Relaxed point defects in Th2YSCuO5 (P4/nmm)

Each is one defect in a periodic cell, named by the atoms that it adds and removes. Nearby atoms may have rearranged, and its site needn't be the most stable one. Unless it was free, the lattice is the bulk crystal's, which may come from another functional.

One O vacancy (Cu10O49S10Th20Y10, charge +1, atomic moments summing to 0.4 μB), relaxed in r2SCAN:
99
Lattice="-3.9208 -7.8416 0 -7.8416 3.9208 0 0 -3.9208 -19.4059" pbc="T T T"
O -2.938 -4.9 -19.403
O -8.816 -2.948 -19.397
O -4.902 -2.931 -19.397
O -8.819 -6.86 -19.321
Th -10.843 -6.855 -18.05
Th -6.796 -6.865 -18.05
Th -2.914 -6.86 -18.002
Th -6.859 -2.939 -18.006
Th -2.962 -2.94 -18.002
O -2.854 -8.885 -16.583
O -6.944 -8.757 -16.582
O -4.861 -6.894 -16.592
O -6.925 -4.984 -16.582
O -2.938 -4.9 -16.585
O -4.933 -2.978 -16.571
O -8.785 -2.901 -16.571
O -1.016 -2.906 -16.592
O -6.794 -0.895 -16.582
Th -4.899 -8.821 -15.163
Th -4.902 -4.923 -15.165
Th -0.975 -4.877 -15.165
Th -8.816 -4.832 -15.113
Th -4.903 -1.048 -15.113
O -8.82 -6.861 -13.858
O -6.851 -8.84 -13.763
O -4.914 -6.862 -13.775
O -10.789 -4.882 -13.764
O -6.859 -4.888 -13.755
O -2.939 -4.9 -13.778
O -4.896 -2.952 -13.76
O -8.824 -2.928 -13.76
O -0.964 -2.939 -13.775
O -6.86 -0.992 -13.755
Y -10.773 -6.856 -12.651
Y -6.868 -6.866 -12.651
Y -2.955 -6.847 -12.627
Y -2.923 -2.954 -12.627
Y -6.859 -2.94 -12.613
S -4.899 -8.82 -11.101
S -8.821 -4.915 -11.114
S -4.894 -4.902 -11.1
S -8.826 -0.979 -11.1
S -4.9 -0.969 -11.113
Cu -8.822 -6.864 -9.696
Cu -4.903 -6.858 -9.702
Cu -10.78 -4.905 -9.711
Cu -6.867 -4.904 -9.707
Cu -2.939 -4.902 -9.687
Cu -8.825 -2.944 -9.708
Cu -4.896 -2.941 -9.705
Cu -0.973 -2.941 -9.704
Cu -6.854 -0.978 -9.705
Cu -2.94 -0.975 -9.71
S -6.86 -6.859 -8.324
S -2.935 -6.868 -8.325
S -6.861 -2.94 -8.334
S -2.941 -2.934 -8.328
S -6.86 0.979 -8.323
Y -8.821 -4.9 -6.76
Y -4.899 -4.899 -6.762
Y -8.817 -0.98 -6.76
Y -4.898 -0.979 -6.761
Y -0.976 -0.978 -6.762
O -4.897 -6.859 -5.643
O -10.78 -4.899 -5.64
O -6.859 -4.899 -5.644
O -2.937 -4.9 -5.646
O -8.819 -2.939 -5.634
O -4.9 -2.939 -5.643
O -0.977 -2.94 -5.642
O -6.858 -0.98 -5.641
O -2.938 -0.979 -5.643
O -4.899 0.982 -5.641
Th -6.859 -6.859 -4.253
Th -2.937 -2.94 -4.253
Th -10.78 -2.94 -4.247
Th -6.859 -2.939 -4.247
Th -6.859 0.981 -4.248
O -4.899 -6.862 -2.827
O -10.779 -4.9 -2.824
O -6.862 -4.898 -2.83
O -2.934 -4.901 -2.831
O -8.819 -2.939 -2.795
O -4.898 -2.937 -2.827
O -6.859 -0.978 -2.824
O -2.938 -0.979 -2.828
O -8.82 0.976 -2.818
O -4.897 0.987 -2.818
Th -8.821 -4.9 -1.421
Th -4.898 -4.9 -1.446
Th -8.818 -0.979 -1.421
Th -4.893 -0.972 -1.435
Th -0.983 -0.986 -1.435
O -4.907 -6.863 -0.002
O -6.848 -4.902 -0.013
O -2.949 -4.898 -0.014
O -4.89 -2.936 -0.001
O -6.844 -0.972 -0.006
O -6.873 2.935 -0.005

One S vacancy (Cu10O50S9Th20Y10, charge +2), loosely relaxed in r2SCAN:
99
Lattice="-3.9208 -7.8416 0 -7.8416 3.9208 0 0 -3.9208 -19.4059" pbc="T T T"
O -4.9 -10.784 -19.395
O -6.863 -8.824 -19.396
O -2.936 -8.822 -19.396
O -8.818 -6.863 -19.396
O -4.9 -6.86 -19.395
O -2.94 -4.9 -19.395
Th -10.779 -6.862 -18.009
Th -6.859 -6.863 -18.004
Th -2.938 -6.862 -18.006
Th -6.862 -2.94 -18.009
Th -2.939 -2.941 -18.002
O -6.861 -8.822 -16.584
O -2.94 -8.823 -16.587
O -8.82 -6.86 -16.587
O -4.898 -6.862 -16.587
O -6.861 -4.9 -16.591
O -2.938 -4.901 -16.587
O -8.82 -2.941 -16.586
O -4.903 -2.941 -16.592
O -0.977 -2.942 -16.587
O -6.858 -0.981 -16.593
Th -4.897 -8.828 -15.212
Th -8.827 -4.906 -15.211
Th -4.899 -4.901 -15.219
Th -0.973 -4.896 -15.212
Th -4.902 -0.975 -15.213
O -6.86 -8.821 -13.774
O -8.827 -6.859 -13.778
O -4.899 -6.866 -13.787
O -10.784 -4.908 -13.777
O -6.865 -4.902 -13.787
O -2.934 -4.899 -13.786
O -8.821 -2.941 -13.774
O -4.9 -2.935 -13.789
O -0.972 -2.943 -13.777
O -6.856 -0.972 -13.781
Y -10.781 -6.861 -12.688
Y -6.861 -6.861 -12.742
Y -2.941 -6.862 -12.743
Y -6.859 -2.936 -12.745
Y -2.939 -2.94 -12.742
S -4.895 -4.906 -11.153
S -4.876 -8.907 -11.007
S -8.912 -4.939 -11.007
S -8.717 -0.95 -11.006
S -4.912 -0.904 -11.007
Cu -5.308 -6.763 -9.857
Cu -8.23 -6.727 -9.885
Cu -3.02 -5.307 -9.869
Cu -6.77 -4.496 -9.881
Cu -10.93 -4.303 -9.886
Cu -1.559 -3.079 -9.887
Cu -4.481 -3.049 -9.855
Cu -6.694 -1.597 -9.882
Cu -8.817 -2.942 -9.821
Cu -2.934 -0.983 -9.749
S -6.842 -6.904 -8.161
S -2.898 -6.839 -8.167
S -6.892 -2.98 -8.165
S -2.948 -2.915 -8.16
Y -4.898 -4.905 -6.674
Y -8.759 -4.838 -6.677
Y -8.88 -1.049 -6.676
Y -4.83 -1.044 -6.674
Y -1.044 -0.923 -6.676
O -10.784 -4.916 -5.695
O -0.964 -2.949 -5.694
O -6.854 -0.971 -5.7
O -4.911 0.982 -5.696
O -4.914 -6.858 -5.576
O -6.852 -4.889 -5.577
O -2.944 -4.919 -5.576
O -4.882 -2.951 -5.576
O -8.819 -2.944 -5.546
O -2.937 -0.984 -5.546
Th -6.874 -6.852 -4.165
Th -10.793 -2.954 -4.164
Th -2.925 -2.955 -4.165
Th -6.846 -2.929 -4.166
Th -6.857 0.975 -4.245
O -4.909 -6.864 -2.792
O -10.785 -4.911 -2.836
O -6.86 -4.893 -2.792
O -2.936 -4.912 -2.791
O -8.819 -2.942 -2.785
O -4.889 -2.942 -2.791
O -6.856 -0.975 -2.834
O -2.938 -0.982 -2.785
O -8.811 0.974 -2.832
O -4.906 0.983 -2.832
Th -8.825 -4.901 -1.392
Th -4.897 -4.902 -1.379
Th -8.816 -0.982 -1.389
Th -4.898 -0.978 -1.391
Th -0.979 -0.984 -1.39
O -6.859 -0.981 -0.002
O -8.82 0.98 -0.001
O -4.899 0.979 -0.001
O -6.859 2.939 -0.004

One S vacancy (Cu10O50S9Th20Y10, charge -2), loosely relaxed in r2SCAN:
99
Lattice="-3.9208 -7.8416 0 -7.8416 3.9208 0 0 -3.9208 -19.4059" pbc="T T T"
Th -10.78 -6.863 -18.006
Th -6.856 -6.866 -18.008
Th -2.939 -6.863 -18.004
Th -6.858 -2.941 -18.003
Th -2.938 -2.942 -18.008
O -6.859 -8.824 -16.632
O -2.931 -8.825 -16.602
O -8.819 -6.859 -16.603
O -4.895 -6.867 -16.622
O -6.859 -4.903 -16.598
O -2.937 -4.903 -16.596
O -8.819 -2.942 -16.587
O -4.9 -2.941 -16.625
O -0.977 -2.947 -16.603
O -6.864 -0.98 -16.604
Th -4.892 -8.833 -15.179
Th -4.897 -4.902 -15.171
Th -4.904 -0.975 -15.179
Th -8.814 -4.902 -15.141
Th -0.982 -4.901 -15.142
O -6.858 -8.823 -13.865
O -8.83 -6.864 -13.782
O -4.894 -6.856 -13.837
O -10.776 -4.906 -13.782
O -6.862 -4.901 -13.766
O -2.932 -4.905 -13.765
O -4.902 -2.95 -13.838
O -0.966 -2.941 -13.779
O -6.862 -0.978 -13.782
O -8.819 -2.941 -13.744
Y -10.778 -6.863 -12.576
Y -6.845 -6.908 -12.634
Y -2.972 -6.881 -12.623
Y -6.823 -2.925 -12.624
Y -2.952 -2.898 -12.634
S -4.808 -1.09 -11.253
S -4.99 -8.709 -11.25
S -4.897 -4.898 -11.151
S -8.944 -4.998 -10.973
S -8.7 -0.87 -10.967
Cu -6.853 -4.952 -9.811
Cu -2.948 -4.843 -9.798
Cu -8.822 -2.939 -9.786
Cu -4.844 -6.939 -9.734
Cu -4.952 -2.861 -9.734
Cu -2.941 -0.979 -9.711
Cu -10.834 -5.089 -9.283
Cu -6.799 -0.809 -9.28
Cu -9.04 -7.013 -9.213
Cu -0.752 -2.813 -9.225
S -6.797 -6.828 -8.333
S -2.905 -6.735 -8.337
S -6.895 -3.068 -8.338
S -2.999 -2.965 -8.33
Y -8.812 -4.907 -6.82
Y -4.899 -4.902 -6.813
Y -8.824 -0.981 -6.819
Y -4.907 -1.001 -6.814
Y -0.968 -0.969 -6.815
O -10.771 -4.908 -5.67
O -8.82 -2.944 -5.651
O -0.961 -2.945 -5.674
O -6.866 -0.98 -5.669
O -4.914 0.978 -5.676
O -4.887 -6.838 -5.636
O -6.87 -4.912 -5.636
O -2.927 -4.895 -5.637
O -4.909 -2.969 -5.632
O -2.937 -0.984 -5.633
Th -6.859 -6.87 -4.288
Th -10.781 -2.939 -4.282
Th -6.859 -2.946 -4.281
Th -2.936 -2.939 -4.286
Th -6.858 0.975 -4.293
O -4.899 -6.865 -2.835
O -10.78 -4.904 -2.846
O -6.86 -4.903 -2.837
O -2.935 -4.904 -2.834
O -8.82 -2.943 -2.835
O -4.897 -2.942 -2.837
O -6.86 -0.982 -2.842
O -2.937 -0.982 -2.828
O -8.817 0.979 -2.843
O -4.898 0.977 -2.848
Th -8.819 -4.904 -1.442
Th -4.897 -4.903 -1.442
Th -8.821 -0.983 -1.441
Th -4.897 -0.986 -1.442
Th -0.977 -0.979 -1.441
O -4.896 -6.862 -0.018
O -6.859 -4.904 -0.029
O -2.936 -4.902 -0.015
O -8.82 -2.943 -0.018
O -4.898 -2.943 -0.024
O -6.861 -0.981 -0.019
O -2.936 -0.983 -0.016
O -8.818 0.979 -0.016
O -4.899 0.976 -0.029
O -6.859 2.938 -0.02

One S vacancy (Cu10O50S9Th20Y10, charge +1, atomic moments summing to 0.5 μB), loosely relaxed in r2SCAN:
99
Lattice="-3.9208 -7.8416 0 -7.8416 3.9208 0 0 -3.9208 -19.4059" pbc="T T T"
Th -10.778 -6.862 -18
Th -6.859 -6.861 -18
Th -2.938 -6.862 -18
Th -6.857 -2.942 -18
Th -2.938 -2.942 -18
O -6.858 -8.822 -16.576
O -2.94 -8.822 -16.581
O -8.818 -6.862 -16.581
O -4.898 -6.862 -16.579
O -6.858 -4.901 -16.582
O -2.937 -4.902 -16.581
O -8.819 -2.942 -16.581
O -4.897 -2.942 -16.581
O -0.978 -2.942 -16.581
O -6.857 -0.981 -16.583
Th -4.899 -8.824 -15.176
Th -8.821 -4.901 -15.181
Th -4.898 -4.901 -15.181
Th -0.974 -4.904 -15.181
Th -4.898 -0.98 -15.178
O -8.818 -6.86 -13.761
O -4.903 -6.865 -13.756
O -10.782 -4.901 -13.759
O -6.862 -4.897 -13.759
O -2.933 -4.907 -13.759
O -4.893 -2.939 -13.756
O -0.977 -2.945 -13.76
O -6.856 -0.981 -13.759
O -6.859 -8.823 -13.742
O -8.819 -2.942 -13.749
Y -10.779 -6.862 -12.653
Y -6.868 -6.852 -12.665
Y -2.944 -6.87 -12.665
Y -2.928 -2.952 -12.665
Y -6.852 -2.933 -12.666
S -4.898 -4.906 -11.086
S -4.862 -8.847 -11.017
S -8.84 -4.934 -11.031
S -8.802 -0.957 -11.031
S -4.935 -0.965 -11.016
Cu -8.817 -2.946 -9.753
Cu -2.938 -0.993 -9.759
Cu -8.924 -6.875 -9.687
Cu -4.974 -6.834 -9.709
Cu -10.765 -5.022 -9.69
Cu -2.963 -4.98 -9.703
Cu -6.835 -4.838 -9.704
Cu -4.829 -2.982 -9.707
Cu -0.873 -2.936 -9.687
Cu -6.875 -0.87 -9.69
S -2.963 -6.959 -8.343
S -6.953 -6.843 -8.343
S -2.846 -2.973 -8.341
S -6.835 -2.857 -8.341
Y -8.788 -4.874 -6.751
Y -8.849 -1.009 -6.751
Y -4.871 -1.01 -6.754
Y -1.003 -0.952 -6.753
Y -4.898 -4.902 -6.741
O -10.782 -4.917 -5.699
O -0.963 -2.945 -5.699
O -6.855 -0.966 -5.7
O -4.912 0.982 -5.698
O -4.908 -6.858 -5.644
O -6.853 -4.892 -5.644
O -2.943 -4.913 -5.644
O -8.819 -2.942 -5.635
O -4.887 -2.946 -5.644
O -2.938 -0.982 -5.638
Th -6.859 0.98 -4.257
Th -6.865 -6.858 -4.227
Th -10.784 -2.949 -4.225
Th -6.854 -2.934 -4.226
Th -2.93 -2.946 -4.226
O -4.903 -6.862 -2.831
O -10.781 -4.904 -2.85
O -6.858 -4.897 -2.832
O -2.938 -4.906 -2.832
O -8.819 -2.941 -2.83
O -4.893 -2.942 -2.832
O -6.856 -0.979 -2.85
O -2.938 -0.981 -2.832
O -8.817 0.977 -2.848
O -4.899 0.982 -2.849
Th -8.821 -4.9 -1.412
Th -4.898 -4.902 -1.405
Th -8.818 -0.982 -1.412
Th -4.897 -0.979 -1.413
Th -0.978 -0.983 -1.413
O -4.898 -6.864 -0.004
O -6.86 -4.902 -0.003
O -2.936 -4.902 -0.004
O -8.818 -2.941 -0.004
O -4.898 -2.939 -0.004
O -6.858 -0.98 -0.01
O -2.937 -0.981 -0.006
O -8.818 0.979 -0.008
O -4.898 0.98 -0.009
O -6.859 2.939 -0.01

One S vacancy (Cu10O50S9Th20Y10, charge -1, atomic moments summing to 0.6 μB), loosely relaxed in r2SCAN:
99
Lattice="-3.9208 -7.8416 0 -7.8416 3.9208 0 0 -3.9208 -19.4059" pbc="T T T"
Th -10.78 -6.863 -17.998
Th -6.858 -6.864 -18
Th -2.938 -6.865 -17.996
Th -6.857 -2.941 -17.997
Th -2.938 -2.942 -18
O -6.859 -8.824 -16.601
O -2.937 -8.825 -16.59
O -8.818 -6.862 -16.591
O -4.898 -6.864 -16.597
O -6.858 -4.903 -16.588
O -2.938 -4.903 -16.587
O -8.819 -2.943 -16.584
O -4.898 -2.942 -16.599
O -0.978 -2.944 -16.59
O -6.86 -0.981 -16.591
Th -4.896 -8.829 -15.167
Th -8.819 -4.906 -15.154
Th -4.898 -4.902 -15.163
Th -0.978 -4.9 -15.154
Th -4.9 -0.978 -15.168
O -6.859 -8.824 -13.797
O -8.824 -6.863 -13.767
O -4.898 -6.863 -13.79
O -10.779 -4.907 -13.768
O -6.863 -4.901 -13.759
O -2.934 -4.905 -13.758
O -8.819 -2.943 -13.754
O -4.898 -2.942 -13.79
O -0.973 -2.943 -13.765
O -6.86 -0.978 -13.769
Y -10.779 -6.863 -12.586
Y -6.856 -6.882 -12.632
Y -2.951 -6.879 -12.624
Y -6.846 -2.928 -12.625
Y -2.94 -2.924 -12.632
S -4.912 -8.797 -11.129
S -4.899 -4.901 -11.121
S -4.887 -1.006 -11.131
S -8.893 -4.955 -11.019
S -8.748 -0.926 -11.019
Cu -6.851 -4.915 -9.768
Cu -2.948 -4.89 -9.766
Cu -8.818 -2.941 -9.75
Cu -4.891 -6.919 -9.707
Cu -4.907 -2.884 -9.708
Cu -2.941 -0.979 -9.712
Cu -9.083 -6.937 -9.396
Cu -10.79 -5.081 -9.446
Cu -0.715 -2.876 -9.403
Cu -6.847 -0.81 -9.443
S -2.904 -2.954 -8.351
S -6.894 -6.848 -8.35
S -2.937 -6.807 -8.339
S -6.86 -2.998 -8.337
Y -8.807 -4.897 -6.813
Y -4.897 -4.903 -6.796
Y -8.829 -0.989 -6.814
Y -4.9 -0.994 -6.811
Y -0.974 -0.971 -6.812
O -4.897 -6.851 -5.652
O -10.775 -4.911 -5.689
O -4.898 -2.955 -5.651
O -8.819 -2.942 -5.656
O -0.961 -2.945 -5.692
O -6.863 -0.974 -5.688
O -4.914 0.981 -5.692
O -6.861 -4.905 -5.649
O -2.934 -4.901 -5.649
O -2.937 -0.983 -5.648
Th -6.863 -6.865 -4.278
Th -10.782 -2.945 -4.274
Th -6.855 -2.941 -4.274
Th -2.932 -2.941 -4.278
Th -6.858 0.979 -4.292
O -10.78 -4.904 -2.85
O -4.899 0.978 -2.851
O -4.902 -6.865 -2.84
O -6.859 -4.9 -2.84
O -2.937 -4.906 -2.839
O -8.819 -2.943 -2.84
O -4.894 -2.941 -2.84
O -6.858 -0.981 -2.849
O -2.937 -0.982 -2.835
O -8.817 0.978 -2.849
Th -8.818 -4.903 -1.435
Th -4.898 -4.903 -1.433
Th -8.82 -0.984 -1.436
Th -4.898 -0.981 -1.433
Th -0.976 -0.982 -1.433
O -4.897 -6.864 -0.013
O -6.859 -4.903 -0.015
O -2.937 -4.903 -0.012
O -8.82 -2.942 -0.013
O -4.898 -2.942 -0.014
O -6.86 -0.98 -0.014
O -2.936 -0.984 -0.011
O -8.818 0.977 -0.012
O -4.898 0.978 -0.018
O -6.858 2.938 -0.015

One Y vacancy (Cu10O50S10Th20Y9, charge -3), loosely relaxed in r2SCAN:
99
Lattice="-3.9208 -7.8416 0 -7.8416 3.9208 0 0 -3.9208 -19.4059" pbc="T T T"
Th -10.779 -6.863 -17.989
Th -6.864 -6.861 -17.952
Th -2.939 -6.865 -17.953
Th -6.86 -2.934 -17.953
Th -2.934 -2.94 -17.955
O -2.944 -8.833 -16.663
O -8.831 -6.856 -16.665
O -0.968 -2.944 -16.663
O -6.855 -0.969 -16.664
O -6.86 -8.823 -16.596
O -4.897 -6.857 -16.595
O -6.855 -4.902 -16.596
O -2.943 -4.897 -16.593
O -8.821 -2.941 -16.596
O -4.901 -2.944 -16.594
Th -4.89 -8.852 -15.109
Th -8.853 -4.913 -15.109
Th -4.902 -4.903 -15.125
Th -0.942 -4.892 -15.109
Th -4.91 -0.943 -15.108
O -2.963 -8.625 -13.941
O -8.626 -6.836 -13.941
O -1.175 -2.964 -13.942
O -6.836 -1.176 -13.941
O -4.976 -6.838 -13.75
O -2.961 -4.978 -13.752
O -6.838 -4.824 -13.75
O -4.821 -2.964 -13.753
O -6.859 -8.823 -13.718
O -8.821 -2.941 -13.719
Y -2.959 -6.918 -12.658
Y -6.92 -6.843 -12.66
Y -2.881 -2.959 -12.657
Y -6.841 -2.883 -12.66
S -4.919 -8.775 -11.036
S -8.771 -4.888 -11.033
S -4.898 -4.905 -11.011
S -8.868 -1.008 -11.039
S -4.877 -1.029 -11.038
Cu -10.767 -4.919 -9.757
Cu -0.941 -2.937 -9.78
Cu -6.871 -0.979 -9.761
Cu -8.833 -6.885 -9.744
Cu -4.926 -6.864 -9.672
Cu -6.859 -4.875 -9.67
Cu -2.937 -4.924 -9.666
Cu -8.82 -2.946 -9.712
Cu -4.869 -2.945 -9.679
Cu -2.937 -0.988 -9.707
S -6.862 0.976 -8.285
S -2.952 -6.894 -8.246
S -6.888 -6.85 -8.244
S -2.907 -2.952 -8.245
S -6.841 -2.912 -8.244
Y -8.82 -4.905 -6.782
Y -4.899 -4.899 -6.775
Y -8.817 -0.974 -6.782
Y -4.902 -0.98 -6.781
Y -0.974 -0.982 -6.782
O -4.9 -6.862 -5.63
O -10.779 -4.904 -5.627
O -6.86 -4.899 -5.621
O -2.937 -4.9 -5.628
O -8.819 -2.939 -5.634
O -4.898 -2.938 -5.623
O -0.974 -2.94 -5.623
O -6.858 -0.976 -5.622
O -2.938 -0.981 -5.626
O -4.901 0.98 -5.625
Th -6.858 -6.863 -4.238
Th -10.78 -2.94 -4.24
Th -6.86 -2.938 -4.238
Th -2.94 -2.94 -4.237
Th -6.856 0.982 -4.234
O -4.9 -6.861 -2.837
O -10.78 -4.9 -2.836
O -6.859 -4.9 -2.826
O -2.938 -4.899 -2.837
O -8.819 -2.94 -2.838
O -4.9 -2.938 -2.824
O -6.858 -0.979 -2.822
O -2.94 -0.981 -2.825
O -8.82 0.981 -2.826
O -4.896 0.979 -2.824
Th -8.821 -4.902 -1.397
Th -4.897 -4.901 -1.399
Th -8.822 -0.98 -1.397
Th -4.898 -0.98 -1.388
Th -0.978 -0.977 -1.397
O -4.908 -6.86 -0.044
O -6.859 -4.9 -0.014
O -2.939 -4.892 -0.043
O -8.81 -2.94 -0.045
O -4.901 -2.94 -0.012
O -6.859 -0.978 -0.012
O -2.939 -0.981 -0.012
O -8.82 0.981 -0.013
O -4.898 0.979 -0.011
O -6.859 2.932 -0.045

One Cu vacancy (Cu9O50S10Th20Y10, charge -1), loosely relaxed in r2SCAN:
99
Lattice="-3.9208 -7.8416 0 -7.8416 3.9208 0 0 -3.9208 -19.4059" pbc="T T T"
Th -10.778 -6.862 -17.994
Th -6.86 -6.865 -17.993
Th -2.94 -6.86 -17.992
Th -6.86 -2.942 -17.993
Th -2.946 -2.94 -17.993
O -6.861 -8.823 -16.585
O -2.94 -8.822 -16.587
O -8.821 -6.861 -16.588
O -4.901 -6.865 -16.587
O -6.861 -4.904 -16.586
O -2.939 -4.9 -16.588
O -8.821 -2.941 -16.593
O -4.903 -2.941 -16.592
O -0.979 -2.939 -16.588
O -6.863 -0.979 -16.587
Th -4.901 -8.821 -15.154
Th -8.819 -4.901 -15.16
Th -4.9 -4.908 -15.16
Th -0.982 -4.898 -15.157
Th -4.904 -0.98 -15.163
O -6.868 -8.819 -13.771
O -8.821 -6.861 -13.77
O -4.904 -6.866 -13.766
O -10.776 -4.903 -13.772
O -6.86 -4.907 -13.766
O -2.941 -4.901 -13.772
O -8.817 -2.933 -13.792
O -4.905 -2.949 -13.794
O -0.979 -2.936 -13.767
O -6.861 -0.974 -13.767
Y -10.772 -6.859 -12.619
Y -6.871 -6.863 -12.618
Y -2.919 -6.869 -12.631
Y -6.861 -2.941 -12.624
Y -2.963 -2.934 -12.631
S -4.903 -8.818 -11.102
S -4.893 -4.913 -11.098
S -8.818 -4.846 -11.097
S -8.828 -0.967 -11.102
S -4.905 -1.028 -11.103
Cu -4.892 -6.884 -9.71
Cu -6.903 -4.958 -9.707
Cu -10.728 -4.944 -9.704
Cu -2.942 -4.897 -9.703
Cu -8.802 -2.924 -9.703
Cu -4.919 -2.937 -9.699
Cu -0.974 -2.923 -9.733
Cu -6.815 -0.927 -9.703
Cu -2.999 -0.935 -9.707
S -6.807 -6.864 -8.309
S -2.923 -6.853 -8.312
S -6.86 -2.941 -8.312
S -2.952 -2.946 -8.315
S -6.915 0.984 -8.309
Y -8.819 -4.911 -6.796
Y -4.907 -4.924 -6.783
Y -8.814 -0.96 -6.784
Y -4.902 -0.974 -6.796
Y -0.98 -0.983 -6.79
O -4.891 -6.868 -5.621
O -10.774 -4.903 -5.644
O -6.864 -4.911 -5.641
O -2.939 -4.902 -5.639
O -8.815 -2.944 -5.648
O -4.905 -2.94 -5.647
O -0.988 -2.937 -5.621
O -6.857 -0.975 -5.639
O -2.947 -0.981 -5.644
O -4.902 0.979 -5.645
Th -6.86 -6.866 -4.251
Th -10.774 -2.941 -4.256
Th -6.86 -2.945 -4.26
Th -2.945 -2.942 -4.257
Th -6.864 0.982 -4.249
O -4.898 -6.863 -2.818
O -10.78 -4.9 -2.825
O -6.86 -4.903 -2.827
O -2.941 -4.902 -2.823
O -8.818 -2.941 -2.825
O -4.903 -2.942 -2.825
O -6.86 -0.983 -2.827
O -2.942 -0.982 -2.825
O -8.823 0.979 -2.819
O -4.901 0.978 -2.828
Th -8.818 -4.903 -1.418
Th -4.905 -4.902 -1.417
Th -8.819 -0.98 -1.417
Th -4.902 -0.98 -1.417
Th -0.98 -0.984 -1.416
O -4.9 -6.862 0.001
O -6.861 -4.903 -0.002
O -2.941 -4.902 -0.003
O -8.82 -2.942 -0.004
O -4.9 -2.941 -0.003
O -6.861 -0.982 -0.002
O -2.94 -0.98 -0.004
O -8.822 0.978 -0.002
O -4.902 0.979 -0.006
O -6.861 2.94 -0.004

One Th vacancy (Cu10O50S10Th19Y10, charge -4), loosely relaxed in r2SCAN:
99
Lattice="-3.9208 -7.8416 0 -7.8416 3.9208 0 0 -3.9208 -19.4059" pbc="T T T"
O -6.863 -8.821 -19.384
O -8.823 -2.94 -19.384
Th -2.963 -6.942 -17.997
Th -6.943 -6.841 -17.997
Th -2.862 -2.961 -17.997
Th -6.841 -2.858 -17.997
O -6.863 -8.821 -16.616
O -4.976 -6.846 -16.593
O -2.957 -4.975 -16.593
O -6.848 -4.826 -16.594
O -4.828 -2.956 -16.594
O -8.823 -2.941 -16.616
O -2.963 -8.654 -16.428
O -8.654 -6.838 -16.428
O -1.151 -2.962 -16.427
O -6.841 -1.148 -16.428
Th -4.888 -8.854 -15.237
Th -8.856 -4.913 -15.236
Th -4.903 -4.9 -15.241
Th -0.948 -4.887 -15.237
Th -4.917 -0.948 -15.238
O -6.863 -8.821 -13.762
O -4.896 -6.855 -13.772
O -6.856 -4.908 -13.771
O -2.948 -4.893 -13.771
O -8.823 -2.94 -13.761
O -4.909 -2.945 -13.772
O -8.833 -6.859 -13.699
O -10.785 -4.91 -13.698
O -0.972 -2.942 -13.698
O -6.861 -0.97 -13.698
Y -10.783 -6.861 -12.659
Y -6.86 -6.861 -12.717
Y -2.943 -6.858 -12.717
Y -6.862 -2.943 -12.718
Y -2.945 -2.94 -12.717
S -4.909 -8.807 -11.054
S -8.811 -4.894 -11.051
S -4.9 -4.899 -11.074
S -8.835 -0.987 -11.052
S -4.893 -0.993 -11.058
Cu -8.82 -6.866 -9.707
Cu -4.906 -6.852 -9.696
Cu -10.782 -4.9 -9.696
Cu -6.853 -4.899 -9.697
Cu -2.95 -4.895 -9.688
Cu -8.818 -2.94 -9.689
Cu -4.899 -2.946 -9.7
Cu -0.985 -2.936 -9.708
Cu -6.861 -0.986 -9.702
Cu -2.941 -0.976 -9.69
S -6.872 -6.854 -8.296
S -2.945 -6.86 -8.307
S -6.848 -2.942 -8.296
S -2.939 -2.933 -8.296
S -6.864 0.971 -8.309
Y -8.816 -4.907 -6.731
Y -4.909 -4.895 -6.729
Y -8.819 -0.974 -6.73
Y -4.903 -0.981 -6.717
Y -0.987 -0.984 -6.73
O -4.911 -6.862 -5.673
O -10.782 -4.909 -5.675
O -2.943 -4.892 -5.672
O -8.815 -2.94 -5.675
O -6.863 -4.901 -5.637
O -4.903 -2.938 -5.636
O -0.981 -2.94 -5.64
O -6.861 -0.978 -5.638
O -2.944 -0.981 -5.637
O -4.902 0.979 -5.639
Th -6.859 -6.86 -4.186
Th -10.784 -2.94 -4.228
Th -6.866 -2.941 -4.186
Th -2.94 -2.945 -4.186
Th -6.865 0.984 -4.186
O -4.892 -6.865 -2.898
O -10.779 -4.889 -2.9
O -2.946 -4.911 -2.898
O -8.833 -2.936 -2.899
O -6.863 -4.9 -2.84
O -4.898 -2.934 -2.838
O -6.856 -0.984 -2.838
O -2.949 -0.976 -2.838
O -8.823 0.981 -2.841
O -4.906 0.974 -2.839
Th -8.834 -4.871 -1.344
Th -4.892 -4.931 -1.344
Th -8.854 -0.988 -1.345
Th -4.903 -0.979 -1.349
Th -0.951 -0.97 -1.344
O -5.068 -6.884 -0.164
O -2.964 -4.736 -0.164
O -8.658 -2.918 -0.165
O -6.841 2.776 -0.165
O -4.976 -2.925 -0.007
O -2.957 -1.053 -0.007
O -6.849 -0.906 -0.006
O -4.83 0.965 -0.006
